Relaxed point defects in NSe (C2/c)

Each is one defect in a periodic cell, named by the atoms that it adds and removes. Nearby atoms may have rearranged, and its site needn't be the most stable one. Unless it was free, the lattice is the bulk crystal's, which may come from another functional.

One N vacancy (N23Se24, charge +1), loosely relaxed in r2SCAN+rVV10:
47
Lattice="0 9.726 0 6.46 4.863 -6.117 -8.045 0 -6.2143" pbc="T T T"
Se -1.229 11.716 -11.991
N -2.065 10.622 -10.876
N -0.04 12.594 -10.902
Se -2.982 11.435 -9.559
Se -0.883 13.307 -9.53
Se 1.962 6.874 -9.443
Se -1.844 7.674 -9.013
Se 1.048 10.831 -9.02
Se -3.891 5.769 -8.771
N -0.027 12.004 -8.003
N 2.048 13.846 -7.973
N -0.82 6.676 -7.941
N -2.724 8.737 -7.868
N -5.679 1.88 -7.841
N 3.906 11.768 -7.784
N -2.832 4.792 -7.699
N 1.8 9.939 -7.697
N -4.754 6.821 -7.604
Se 0.984 13.023 -6.819
Se -1.753 5.811 -6.667
Se -6.6 1.018 -6.566
Se -3.645 7.837 -6.633
Se 2.872 10.912 -6.619
Se 2.185 6.713 -5.756
Se -2.681 1.816 -5.687
Se -4.582 3.85 -5.696
Se 0.185 8.69 -5.68
Se 5.04 13.598 -5.364
N -1.582 2.842 -4.711
N -3.499 4.862 -4.667
N 3.215 7.738 -4.712
N 1.253 5.734 -4.582
N 1.231 9.69 -4.615
N -3.625 0.926 -4.461
N -0.726 7.722 -4.469
N -5.517 2.995 -4.419
N 4.075 12.628 -4.225
Se -2.482 3.882 -3.553
Se 2.272 8.706 -3.53
Se 0.326 6.728 -3.415
Se -3.425 7.885 -2.884
Se 1.305 2.79 -2.757
Se -0.68 0.905 -2.457
N 0.45 3.913 -1.661
N -1.57 2.004 -1.359
N 0.339 9.697 -1.297
Se -0.51 3.079 -0.402

One N vacancy (N23Se24, charge +3), loosely relaxed in r2SCAN+rVV10:
47
Lattice="0 9.726 0 6.46 4.863 -6.117 -8.045 0 -6.2143" pbc="T T T"
Se -1.167 11.715 -11.966
N -0.031 12.733 -11.012
N -2.018 4.938 -10.689
N -1.963 10.712 -10.724
Se -0.862 13.659 -9.722
Se 1.87 6.831 -9.596
Se -2.799 11.692 -9.478
Se -2.089 7.865 -9.016
Se 1.025 10.693 -8.827
Se -3.712 5.942 -8.733
N 4.022 11.671 -7.868
N -5.763 1.938 -7.8
N 2.037 13.663 -7.769
N 2.071 9.704 -7.742
N -2.674 4.977 -7.559
N -4.745 6.864 -7.62
N 0.083 11.649 -7.636
N -2.576 8.628 -7.54
Se 3.096 10.729 -6.652
Se -6.818 1.108 -6.64
Se -4 8.099 -6.617
Se 1.124 12.68 -6.593
Se -2.148 5.482 -5.975
Se -4.633 3.822 -5.884
Se 0.242 8.613 -5.764
Se -2.605 1.767 -5.705
Se 2.135 6.557 -5.713
Se 4.914 13.655 -5.494
N -3.439 4.845 -4.905
N 3.215 7.568 -4.692
N 1.321 9.627 -4.736
N -3.701 0.914 -4.596
N -1.601 2.765 -4.617
N -5.514 3.077 -4.547
N 1.147 5.689 -4.503
N -0.721 7.778 -4.498
N 4.107 12.685 -4.215
Se 2.302 8.66 -3.592
Se 0.268 6.781 -3.377
Se -2.432 3.513 -3.197
Se 1.448 2.905 -2.846
Se -3.478 7.807 -2.81
Se -0.538 10.733 -2.845
N -1.61 2.237 -1.854
N 0.491 4.04 -1.825
N 0.143 9.859 -1.489
Se -0.575 3.26 -0.652

One N vacancy (N23Se24, charge -1), loosely relaxed in r2SCAN+rVV10:
47
Lattice="0 9.726 0 6.46 4.863 -6.117 -8.045 0 -6.2143" pbc="T T T"
N -0.048 12.465 -10.955
N -1.967 4.751 -10.82
Se -0.931 13.451 -9.765
Se 1.907 6.804 -9.566
Se -2.877 11.8 -9.28
Se -1.85 7.869 -8.883
Se -3.777 5.866 -8.8
Se 0.917 10.69 -8.748
N 3.973 11.582 -7.964
N -5.709 1.846 -7.908
N -0.81 6.871 -7.812
N 2.072 13.646 -7.805
N -2.775 4.914 -7.663
N -4.745 6.856 -7.654
N -2.8 8.869 -7.743
N 1.975 9.706 -7.668
N 0.073 11.693 -7.515
Se -6.709 0.981 -6.677
Se 3.09 10.698 -6.662
Se -1.749 5.924 -6.598
Se -3.774 7.904 -6.584
Se 1.171 12.728 -6.563
Se -7.614 6.851 -6.085
Se -2.726 1.857 -5.811
Se -4.644 3.858 -5.754
Se 2.165 6.701 -5.696
Se 0.23 8.725 -5.659
Se 4.98 13.432 -5.58
N -1.666 2.879 -4.79
N -3.601 4.861 -4.684
N 3.227 7.727 -4.681
N -3.656 0.912 -4.607
N 1.31 9.724 -4.626
N -5.586 2.948 -4.512
N 1.219 5.778 -4.496
N -0.7 7.825 -4.412
N 4.075 12.565 -4.313
Se -2.569 3.871 -3.597
Se 2.309 8.738 -3.506
Se 0.328 6.821 -3.337
Se -3.551 7.726 -2.869
Se 1.39 2.892 -2.801
Se -0.71 1.041 -2.646
N 0.509 3.979 -1.673
N -1.592 2.112 -1.494
N 0.251 9.755 -1.53
Se -0.498 3.108 -0.481

One N vacancy (N23Se24, charge +2, atomic moments summing to 0.7 μB), loosely relaxed in r2SCAN+rVV10:
47
Lattice="0 9.726 0 6.46 4.863 -6.117 -8.045 0 -6.2143" pbc="T T T"
Se -1.162 11.754 -11.987
N -0.052 12.75 -10.988
N -1.997 10.731 -10.789
N -2.046 4.942 -10.684
Se -0.912 13.654 -9.707
Se 1.924 6.869 -9.553
Se -2.855 11.674 -9.535
Se -2.021 7.706 -9.104
Se -3.77 5.922 -8.769
Se 1.002 10.727 -8.841
N 4.027 11.656 -7.9
N -5.745 1.955 -7.799
N 2.067 9.7 -7.813
N 2.062 13.666 -7.736
N -2.849 4.893 -7.56
N -4.702 6.942 -7.63
N -2.366 8.527 -7.598
N 0.084 11.664 -7.623
Se 3.098 10.688 -6.703
Se -6.788 1.101 -6.616
Se 1.149 12.66 -6.576
Se -3.734 7.914 -6.547
Se -2.254 5.603 -6.052
Se -4.657 3.737 -5.9
Se -2.682 1.748 -5.752
Se 2.166 6.574 -5.659
Se 0.24 8.636 -5.713
Se 4.917 13.676 -5.531
N -3.467 4.808 -4.855
N -1.637 2.802 -4.751
N 3.237 7.629 -4.679
N 1.327 9.667 -4.726
N -3.678 0.911 -4.531
N -5.522 3.041 -4.535
N 1.205 5.725 -4.414
N -0.704 7.784 -4.445
N 4.078 12.704 -4.273
Se 2.321 8.721 -3.578
Se -2.487 3.734 -3.486
Se 0.312 6.826 -3.317
Se 1.388 2.923 -2.805
Se -3.474 7.828 -2.805
Se -0.616 1.024 -2.72
N 0.44 4.032 -1.76
N -1.624 2.167 -1.717
N 0.231 9.814 -1.469
Se -0.626 3.193 -0.598

One N vacancy (N23Se24, charge +4, atomic moments summing to 0.7 μB), loosely relaxed in r2SCAN+rVV10:
47
Lattice="0 9.726 0 6.46 4.863 -6.117 -8.045 0 -6.2143" pbc="T T T"
Se -1.074 11.709 -11.935
N 0.008 12.749 -10.934
N -2.027 4.943 -10.72
N -1.902 10.701 -10.717
Se -0.898 3.969 -9.704
Se 1.849 6.861 -9.502
Se -2.797 11.67 -9.506
Se -2.124 7.713 -9.152
Se 1.057 10.77 -8.871
Se -3.817 5.884 -8.76
N -5.736 1.942 -7.796
N 3.98 11.642 -7.81
N -4.787 6.918 -7.686
N -2.484 8.545 -7.681
N 2.034 9.766 -7.714
N 2.05 13.641 -7.739
N -2.843 4.929 -7.552
N 0.12 11.675 -7.63
Se -6.802 1.096 -6.663
Se -3.918 8.069 -6.686
Se 3.038 10.759 -6.552
Se 1.154 12.668 -6.529
Se -2.288 5.558 -6.01
Se -4.675 3.814 -5.817
Se 0.203 8.546 -5.76
Se -2.726 1.742 -5.672
Se 2.178 6.552 -5.686
Se 4.961 13.627 -5.547
N -3.489 4.897 -4.886
N 3.246 7.654 -4.752
N 1.305 9.639 -4.819
N -1.648 2.746 -4.65
N -3.777 0.909 -4.513
N -5.537 3.12 -4.434
N 1.255 5.71 -4.405
N -0.694 7.744 -4.441
N 4.127 12.64 -4.302
Se 2.326 8.728 -3.643
Se 0.36 6.816 -3.321
Se -2.396 3.49 -3.201
Se -0.506 10.742 -2.883
Se 1.493 2.931 -2.834
Se -3.481 7.788 -2.8
N -1.586 2.236 -1.895
N 0.508 4.046 -1.823
N 0.168 9.859 -1.532
Se -0.56 3.25 -0.664

One Se vacancy (N24Se23, charge -2), loosely relaxed in r2SCAN+rVV10:
47
Lattice="0 9.726 0 6.46 4.863 -6.117 -8.045 0 -6.2143" pbc="T T T"
Se -1.145 11.566 -11.798
N -1.924 4.978 -10.859
N -0.023 12.643 -10.86
N -2.137 10.806 -10.55
Se -0.923 3.986 -9.736
Se 1.809 6.715 -9.574
Se -2.928 12.003 -9.389
Se 0.993 10.71 -8.803
Se -1.763 7.749 -8.6
Se -3.783 5.7 -8.49
N -5.673 1.831 -8.033
N 2.044 13.708 -7.875
N -3.23 4.24 -7.834
N -0.323 7.343 -7.848
N 3.986 11.688 -7.843
N 0.05 11.747 -7.67
N 1.989 9.783 -7.634
N -2.743 8.779 -7.407
N -4.74 6.6 -7.201
Se -6.606 0.971 -6.747
Se -4.219 8.196 -6.656
Se 1.063 12.821 -6.668
Se 3.032 10.809 -6.592
Se 2.132 6.764 -5.863
Se -2.713 1.773 -5.769
Se -4.613 3.764 -5.831
Se 0.218 8.706 -5.728
Se 5.012 13.687 -5.64
N 3.257 7.698 -4.834
N -1.658 2.775 -4.71
N -3.62 4.779 -4.71
N 1.235 5.763 -4.675
N -3.662 0.827 -4.591
N -5.588 2.849 -4.591
N 1.31 9.695 -4.614
N -0.674 7.817 -4.439
N 4.07 12.82 -4.395
Se -2.611 3.824 -3.6
Se 2.388 8.697 -3.613
Se 0.359 6.747 -3.459
Se 1.341 2.84 -2.874
Se -3.486 7.771 -2.859
Se -0.675 0.965 -2.657
N 0.481 3.92 -1.732
N -1.555 2.009 -1.48
N 0.334 9.705 -1.548
Se -0.454 3.02 -0.491

One Se vacancy (N24Se23, charge -4), loosely relaxed in r2SCAN+rVV10:
47
Lattice="0 9.726 0 6.46 4.863 -6.117 -8.045 0 -6.2143" pbc="T T T"
Se -0.97 11.533 -11.823
N -1.962 4.831 -10.804
N 0.014 12.613 -10.777
N -1.95 10.624 -10.629
Se 1.843 6.923 -9.625
Se -1 13.602 -9.633
Se -2.925 11.641 -9.518
Se 1 10.653 -8.861
Se -3.963 5.821 -8.483
Se -1.77 7.853 -8.532
N -5.543 1.805 -8.002
N -3.054 9.018 -7.95
N 3.93 11.58 -7.786
N 2.044 13.637 -7.848
N 1.914 9.689 -7.675
N 0.03 11.696 -7.733
N -5.01 7.024 -7.61
N -3.06 4.72 -7.386
N -0.82 7.161 -7.258
Se -6.387 0.841 -6.73
Se 1.021 12.745 -6.68
Se -4.143 8.345 -6.645
Se 2.918 10.687 -6.574
Se -4.266 4.162 -6.025
Se 1.975 6.72 -5.926
Se -0.112 8.518 -5.858
Se -2.65 1.876 -5.795
Se 5.051 13.544 -5.646
N 3.145 7.679 -4.994
N -1.493 2.839 -4.785
N 1.142 5.712 -4.679
N 1.163 9.667 -4.728
N -3.618 0.948 -4.636
N -3.439 4.935 -4.61
N -5.501 3.122 -4.496
N -0.783 7.784 -4.353
N 4.108 12.592 -4.438
Se 2.274 8.734 -3.764
Se -2.387 3.889 -3.613
Se 0.358 6.76 -3.444
Se 1.401 2.829 -2.764
Se -3.481 7.696 -2.832
Se -0.577 10.641 -2.566
N 0.528 3.874 -1.613
N 0.47 9.628 -1.504
N -1.466 1.93 -1.39
Se -0.363 2.918 -0.349

One Se vacancy (N24Se23, charge -6), loosely relaxed in r2SCAN+rVV10:
47
Lattice="0 9.726 0 6.46 4.863 -6.117 -8.045 0 -6.2143" pbc="T T T"
Se -1.176 11.436 -11.825
N -0.162 12.559 -10.889
N -2.054 4.843 -10.837
N -2.153 10.599 -10.553
Se -1.049 13.609 -9.689
Se -3.025 11.716 -9.458
Se 0.983 10.776 -8.807
Se -3.404 6.333 -8.658
N -5.756 1.751 -8.063
N -2.428 4.973 -7.792
N 3.982 11.612 -7.838
N -0.031 11.821 -7.751
N 2.027 13.777 -7.844
N 1.977 9.752 -7.746
N -4.579 6.929 -7.374
N -0.598 7.064 -7.171
N -2.997 9.45 -7.057
Se -6.643 0.871 -6.749
Se 0.861 3.272 -6.69
Se -1.245 5.526 -6.524
Se 2.988 10.688 -6.548
Se -4.202 8.38 -6.373
Se 0.067 8.328 -6.049
Se -4.692 3.964 -5.933
Se -2.51 10.974 -5.946
Se 2.346 6.653 -5.724
Se 4.854 13.589 -5.597
N -5.664 2.835 -4.837
N 3.434 7.663 -4.753
N -1.66 2.753 -4.676
N -3.718 4.848 -4.698
N 1.462 9.77 -4.663
N -3.619 10.464 -4.566
N 1.303 5.722 -4.544
N -0.549 7.91 -4.401
N 3.953 12.689 -4.307
Se -4.648 1.901 -3.675
Se -2.616 3.792 -3.698
Se 2.518 8.876 -3.678
Se 0.467 6.821 -3.387
Se 1.199 2.705 -2.904
Se -3.455 7.807 -2.751
Se -0.787 0.915 -2.627
N 0.381 3.851 -1.791
N -1.682 1.969 -1.475
N 0.222 9.638 -1.524
Se -0.592 3.036 -0.503

One Se vacancy (N24Se23, charge -1, atomic moments summing to 0.6 μB), loosely relaxed in r2SCAN+rVV10:
47
Lattice="0 9.726 0 6.46 4.863 -6.117 -8.045 0 -6.2143" pbc="T T T"
Se -1.094 11.571 -11.836
N -1.929 4.927 -10.868
N -0.013 12.635 -10.862
N -2.059 10.735 -10.595
Se -0.932 3.96 -9.73
Se 1.881 6.722 -9.584
Se -2.896 11.869 -9.466
Se -1.8 7.749 -8.778
Se 0.989 10.715 -8.794
Se -3.89 5.692 -8.585
N -5.674 1.871 -8.004
N -0.491 7.134 -7.955
N 2.07 13.692 -7.86
N -3.189 4.397 -7.793
N 3.992 11.652 -7.843
N 0.054 11.756 -7.66
N 1.971 9.761 -7.634
N -2.764 8.822 -7.495
N -4.781 6.719 -7.248
Se -6.61 1.013 -6.723
Se 1.081 12.812 -6.655
Se -4.104 8.177 -6.623
Se 3.027 10.779 -6.6
Se -2.662 1.855 -5.785
Se -4.607 3.82 -5.771
Se 2.099 6.722 -5.818
Se 0.177 8.693 -5.684
Se 5.031 13.627 -5.661
N 3.214 7.707 -4.819
N -1.623 2.842 -4.708
N -3.604 4.823 -4.662
N -3.603 0.872 -4.621
N -5.561 2.87 -4.56
N 1.218 5.754 -4.602
N 1.262 9.693 -4.625
N -0.712 7.797 -4.404
N 4.096 12.758 -4.406
Se -2.585 3.852 -3.571
Se 2.345 8.7 -3.606
Se 0.335 6.757 -3.408
Se 1.33 2.864 -2.852
Se -3.482 7.748 -2.851
Se -0.673 0.982 -2.636
N 0.47 3.929 -1.692
N 0.354 9.73 -1.532
N -1.554 2.004 -1.444
Se -0.467 3.027 -0.462

One Se vacancy (N24Se23, charge -3, atomic moments summing to 0.7 μB), loosely relaxed in r2SCAN+rVV10:
47
Lattice="0 9.726 0 6.46 4.863 -6.117 -8.045 0 -6.2143" pbc="T T T"
Se -1.015 11.556 -11.798
N -1.964 4.862 -10.803
N -0.018 12.626 -10.762
N -2.011 10.661 -10.609
Se -1.011 3.903 -9.622
Se -2.942 11.72 -9.492
Se 0.983 10.657 -8.842
Se -3.885 5.775 -8.506
Se -1.704 7.789 -8.545
N -5.627 1.906 -7.973
N 2.043 13.634 -7.856
N -2.926 8.978 -7.802
N 3.943 11.587 -7.802
N 1.921 9.694 -7.666
N 0.025 11.698 -7.712
N -3.062 4.575 -7.521
N -4.873 6.88 -7.394
N -0.704 7.099 -7.344
Se -6.531 1.009 -6.697
Se 1.027 12.752 -6.676
Se -4.113 8.32 -6.643
Se 2.942 10.701 -6.584
Se -4.349 4.023 -6.038
Se 2.001 6.694 -5.875
Se -2.599 1.855 -5.818
Se -0.002 8.539 -5.792
Se 5.038 13.577 -5.639
N 3.163 7.653 -4.925
N -1.501 2.847 -4.773
N -3.558 0.919 -4.652
N -3.484 4.904 -4.713
N 1.186 9.635 -4.679
N -5.469 3.034 -4.636
N 1.15 5.705 -4.633
N 4.085 12.65 -4.427
N -0.767 7.779 -4.349
Se -2.448 3.91 -3.665
Se 2.305 8.699 -3.703
Se -4.582 2.012 -3.566
Se 0.328 6.734 -3.413
Se 1.359 2.896 -2.807
Se -3.489 7.694 -2.841
Se -0.606 0.963 -2.628
N 0.463 3.932 -1.655
N 0.426 9.729 -1.507
N -1.519 1.971 -1.445
Se -0.456 2.989 -0.427

One Se vacancy (N24Se23, charge -5, atomic moments summing to 0.7 μB), loosely relaxed in r2SCAN+rVV10:
47
Lattice="0 9.726 0 6.46 4.863 -6.117 -8.045 0 -6.2143" pbc="T T T"
Se -1.23 11.502 -11.839
N -0.177 12.554 -10.883
N -2.031 4.837 -10.84
N -2.187 10.619 -10.593
Se -1.049 3.884 -9.667
Se -3.043 11.71 -9.459
Se 0.995 10.749 -8.853
Se -3.401 6.316 -8.696
N -5.774 1.779 -8.055
N -2.418 4.976 -7.786
N 3.96 11.611 -7.798
N -0.015 11.797 -7.781
N 2.036 13.74 -7.846
N 1.951 9.749 -7.734
N -4.523 6.918 -7.377
N -0.647 7.104 -7.147
N -3.007 9.479 -7.074
Se -6.672 0.91 -6.749
Se 0.912 12.911 -6.702
Se -1.269 5.559 -6.509
Se 2.945 10.689 -6.543
Se -4.145 8.355 -6.367
Se 0.04 8.355 -6.021
Se -4.636 3.933 -5.942
Se -2.531 11.006 -5.946
Se 2.316 6.678 -5.731
Se 4.883 13.579 -5.594
N -5.628 2.822 -4.86
N 3.414 7.695 -4.774
N -3.685 4.825 -4.699
N 1.439 9.789 -4.651
N -1.647 2.73 -4.648
N -3.603 10.459 -4.558
N 1.3 5.743 -4.538
N -0.559 7.922 -4.371
N 3.956 12.691 -4.327
Se -4.644 1.889 -3.672
Se -2.606 3.771 -3.67
Se 2.506 8.89 -3.676
Se 0.469 6.835 -3.37
Se 1.184 2.715 -2.912
Se -3.437 7.788 -2.768
Se -0.775 0.909 -2.651
N 0.375 3.845 -1.772
N -1.664 1.944 -1.468
N 0.225 9.649 -1.521
Se -0.58 3.001 -0.501

One interstitial N atom (N25Se24, charge +1), loosely relaxed in r2SCAN+rVV10:
49
Lattice="0 9.726 0 6.46 4.863 -6.117 -8.045 0 -6.2143" pbc="T T T"
N -1.599 10.527 -11
N -1.931 4.728 -10.933
Se -2.558 11.396 -9.802
Se -0.788 13.432 -9.771
Se 2.009 7.003 -9.285
Se -1.816 7.69 -9.072
Se -3.844 5.794 -8.849
Se 0.966 10.73 -8.732
N -0.774 6.67 -8.033
N -2.648 8.745 -7.886
N -2.801 4.778 -7.793
N -5.385 11.183 -7.805
N -4.33 11.547 -7.81
N 3.921 11.654 -7.702
N 2.03 13.711 -7.723
N -4.673 6.836 -7.643
N 1.912 9.76 -7.573
N 0.004 11.786 -7.631
N 4.698 7.056 -7.469
Se -1.695 5.771 -6.773
Se -3.549 7.819 -6.649
Se 1.018 12.813 -6.559
Se 5.558 8.254 -6.48
Se 2.927 10.758 -6.487
Se -7.284 0.907 -5.966
Se -7.202 6.714 -6.038
Se 5.075 13.317 -5.855
Se 2.027 6.801 -5.684
Se -2.684 1.808 -5.551
Se -4.651 3.89 -5.602
Se 0.078 8.803 -5.577
N -6.285 7.761 -4.901
N -1.617 2.933 -4.681
N -3.529 4.955 -4.691
N 3.081 7.794 -4.627
N 1.093 5.831 -4.512
N 1.131 9.778 -4.489
N 4.339 12.411 -4.532
N -0.86 7.852 -4.375
N -3.613 0.994 -4.26
N -5.53 3.044 -4.282
Se -2.493 4.029 -3.553
Se 2.156 8.751 -3.423
Se 0.172 6.824 -3.342
Se 0.794 3.164 -2.878
Se -3.517 7.787 -2.725
Se -0.745 1.173 -2.403
N 0.405 4.007 -1.355
N 0.177 9.845 -1.285

One interstitial N atom (N25Se24, charge +3), loosely relaxed in r2SCAN+rVV10:
49
Lattice="0 9.726 0 6.46 4.863 -6.117 -8.045 0 -6.2143" pbc="T T T"
Se -1.083 11.345 -11.739
N -1.834 4.765 -10.843
N -0.016 12.372 -10.706
N -2.134 10.543 -10.551
N 0.745 7.849 -10.411
Se -0.94 13.508 -9.651
Se -3 11.709 -9.497
Se 1.84 6.851 -9.405
Se -3.763 5.57 -9.092
Se -2.083 7.691 -9.062
Se 2.635 12.765 -8.865
Se 0.838 10.793 -8.789
N -5.671 1.937 -8.065
N -3.266 8.663 -8.078
N -5.018 6.449 -7.998
N 3.802 11.801 -7.872
N -2.939 4.747 -7.774
N -1.131 6.888 -7.792
N 1.737 3.982 -7.675
N 1.988 9.782 -7.551
N -0.073 11.6 -7.493
Se -4.174 7.739 -6.884
Se -6.55 1.041 -6.772
Se -2.042 5.862 -6.679
Se 3.083 10.969 -6.512
Se 0.892 12.714 -6.462
Se 0.918 8.813 -6.356
Se -2.918 1.85 -5.73
Se 5.173 13.5 -5.723
Se -4.837 3.872 -5.588
Se 2.556 6.737 -5.581
N 1.341 9.692 -4.878
N -1.793 2.884 -4.793
N 3.524 7.949 -4.763
N -1.794 8.141 -4.776
N -3.718 4.892 -4.606
N -3.793 0.929 -4.47
N 4.131 12.677 -4.497
N 1.486 6.057 -4.256
N -0.876 8.023 -4.156
Se 2.58 9.068 -3.739
Se -2.613 3.9 -3.57
Se 1.302 2.933 -2.879
Se 1.406 6.955 -2.754
Se -0.7 1.027 -2.59
N 0.466 3.994 -1.703
N 0.394 9.754 -1.565
N -1.54 2.051 -1.38
Se -0.401 3.076 -0.444

One interstitial N atom (N25Se24, charge -1), loosely relaxed in r2SCAN+rVV10:
49
Lattice="0 9.726 0 6.46 4.863 -6.117 -8.045 0 -6.2143" pbc="T T T"
Se -1.1 11.422 -11.933
N -1.91 4.797 -11.055
N -0.079 12.455 -10.89
N -2.186 10.617 -10.759
N 0.787 7.82 -10.428
Se -1.001 13.574 -9.84
Se -3.098 11.767 -9.73
Se 1.777 6.775 -9.362
Se -2.11 7.186 -9.309
Se 0.936 10.857 -8.73
Se -3.987 5.55 -8.603
N -2.679 9.544 -7.992
N -5.634 1.976 -7.922
N -0.98 6.746 -7.95
N 3.979 11.602 -7.857
N 2.228 13.777 -7.838
N -1.691 9.849 -7.561
N 1.858 9.859 -7.557
N 0.09 11.983 -7.601
N -2.844 4.699 -7.496
N -4.911 6.594 -7.516
Se -6.544 1.009 -6.7
Se -1.798 5.886 -6.625
Se 3.004 10.815 -6.558
Se 1.198 12.957 -6.617
Se -3.869 7.462 -6.289
Se 5.1 13.547 -5.921
Se 2.169 6.594 -5.613
Se 0.302 8.686 -5.556
Se -2.776 1.962 -5.548
Se -4.687 3.895 -5.492
N 3.302 7.608 -4.678
N 4.038 12.756 -4.694
N 1.456 9.656 -4.573
N -1.719 2.922 -4.478
N -3.721 0.943 -4.42
N -3.647 4.868 -4.398
N 1.235 5.736 -4.35
N -0.608 7.846 -4.248
Se 2.471 8.656 -3.473
Se -2.67 3.866 -3.278
Se 0.43 6.845 -3.195
Se -3.454 7.764 -2.851
Se 1.352 2.967 -2.758
Se -0.572 1.013 -2.647
N 0.426 3.954 -1.581
N 0.48 9.744 -1.583
N -1.505 1.936 -1.418
Se -0.462 2.964 -0.386

One interstitial N atom (N25Se24, charge -3), loosely relaxed in r2SCAN+rVV10:
49
Lattice="0 9.726 0 6.46 4.863 -6.117 -8.045 0 -6.2143" pbc="T T T"
Se -1.032 11.606 -11.887
N 0.066 12.625 -10.888
N -1.846 4.931 -10.781
N -1.958 10.705 -10.639
N 0.757 8.157 -10.287
Se -0.817 13.66 -9.718
Se -2.813 11.775 -9.484
Se 1.817 7.043 -9.379
Se -2.004 7.6 -9.11
Se -4.031 5.821 -8.78
Se 1.089 10.784 -8.825
N -5.611 1.881 -8.061
N -0.964 6.639 -8.013
N -2.774 8.765 -7.984
N -3.035 4.832 -7.671
N 2.055 9.81 -7.67
N 4.001 11.793 -7.67
N 1.998 13.752 -7.66
N -4.863 6.932 -7.632
N 0.071 11.712 -7.645
Se -6.486 1.077 -6.71
Se -1.881 5.812 -6.69
Se -3.722 7.941 -6.7
Se 3.015 10.787 -6.536
Se 1.013 12.76 -6.542
Se 2.619 6.392 -5.763
Se -0.28 8.913 -5.706
Se -4.807 3.996 -5.637
Se -2.643 11.144 -5.562
Se 5.076 13.68 -5.588
N -1.774 9.647 -5.055
N -1.657 2.681 -4.658
N -0.701 7.413 -4.719
N 3.343 7.737 -4.684
N 1.015 9.699 -4.666
N -3.55 4.977 -4.646
N 1.618 5.54 -4.469
N -3.904 0.951 -4.301
N 4.17 12.769 -4.316
Se -2.526 3.894 -3.666
Se 2.186 8.697 -3.745
Se 0.44 6.601 -3.647
Se 1.363 2.834 -2.91
Se -3.443 7.925 -2.674
Se -0.66 1.049 -2.532
N 0.587 3.991 -1.784
N 0.369 9.816 -1.396
N -1.473 2.146 -1.344
Se -0.34 3.201 -0.471

One interstitial N atom (N25Se24, charge +2, atomic moments summing to 0.7 μB), loosely relaxed in r2SCAN+rVV10:
49
Lattice="0 9.726 0 6.46 4.863 -6.117 -8.045 0 -6.2143" pbc="T T T"
N -1.607 10.553 -11.012
N -1.962 4.744 -10.94
Se -2.564 11.398 -9.802
Se -0.818 13.45 -9.734
Se 1.992 6.952 -9.33
Se -1.811 7.726 -9.017
Se -3.839 5.812 -8.813
Se 0.972 10.754 -8.773
N -0.764 6.687 -8.004
N -5.412 11.205 -7.864
N -2.781 4.779 -7.787
N -2.657 8.757 -7.822
N -4.358 11.562 -7.825
N 2.054 13.729 -7.768
N 3.921 11.655 -7.7
N -0.002 11.836 -7.703
N -4.68 6.831 -7.602
N 1.879 9.778 -7.589
Se -1.682 5.77 -6.755
Se -3.547 7.797 -6.603
Se 1.015 12.851 -6.615
Se 2.902 10.768 -6.502
Se 5.614 8.063 -6.423
Se -7.32 0.893 -5.956
Se -7.218 6.76 -6.034
Se 5.023 13.304 -5.854
Se 1.98 6.8 -5.701
Se -4.612 3.871 -5.627
Se 0.068 8.818 -5.554
Se -2.607 1.827 -5.541
N -6.314 7.825 -4.903
N -3.539 4.944 -4.674
N 3.076 7.775 -4.666
N -1.589 2.96 -4.599
N 1.071 5.834 -4.505
N 1.148 9.783 -4.47
N 4.314 12.412 -4.517
N -5.52 2.982 -4.363
N -3.557 0.981 -4.288
N -0.851 7.878 -4.326
Se -2.544 4.028 -3.501
Se 2.201 8.742 -3.437
Se 0.187 6.84 -3.313
Se 0.776 3.19 -2.913
Se -3.496 7.784 -2.75
Se -0.734 1.134 -2.476
N -1.736 2.15 -1.386
N 0.491 3.901 -1.336
N 0.148 9.876 -1.252

One interstitial N atom (N25Se24, charge -2, atomic moments summing to 0.7 μB), loosely relaxed in r2SCAN+rVV10:
49
Lattice="0 9.726 0 6.46 4.863 -6.117 -8.045 0 -6.2143" pbc="T T T"
Se -1.008 11.588 -11.861
N 0.073 12.629 -10.882
N -1.843 4.914 -10.782
N -1.939 10.692 -10.627
N 0.743 8.16 -10.296
Se -0.814 13.657 -9.702
Se -2.793 11.76 -9.464
Se 1.812 7.043 -9.392
Se -1.982 7.636 -9.106
Se -4.023 5.831 -8.796
Se 1.093 10.779 -8.807
N -5.609 1.853 -8.084
N -0.975 6.658 -7.997
N -2.793 8.783 -7.989
N -3.034 4.838 -7.689
N -4.867 6.95 -7.668
N 2.066 9.81 -7.655
N 4.02 11.792 -7.673
N 0.071 11.7 -7.625
N 2.003 13.739 -7.646
Se -6.47 1.06 -6.713
Se -1.909 5.827 -6.688
Se -3.74 7.96 -6.706
Se 3.043 10.79 -6.537
Se 1.02 12.744 -6.529
Se 2.612 6.438 -5.819
Se -0.303 8.914 -5.68
Se -4.813 4.001 -5.637
Se 5.131 13.622 -5.601
Se -2.643 11.166 -5.544
N -1.778 9.645 -5.038
N 3.265 7.799 -4.822
N 1.528 5.585 -4.671
N -1.649 2.685 -4.636
N -3.55 4.974 -4.648
N -0.734 7.437 -4.636
N 0.987 9.687 -4.608
N -3.917 0.945 -4.309
N 4.203 12.742 -4.322
Se -2.524 3.899 -3.654
Se 2.148 8.69 -3.723
Se 0.428 6.597 -3.643
Se 1.356 2.811 -2.92
Se -3.445 7.917 -2.668
Se -0.666 1.034 -2.49
N 0.612 3.986 -1.789
N 0.389 9.784 -1.389
N -1.435 2.143 -1.293
Se -0.274 3.196 -0.448
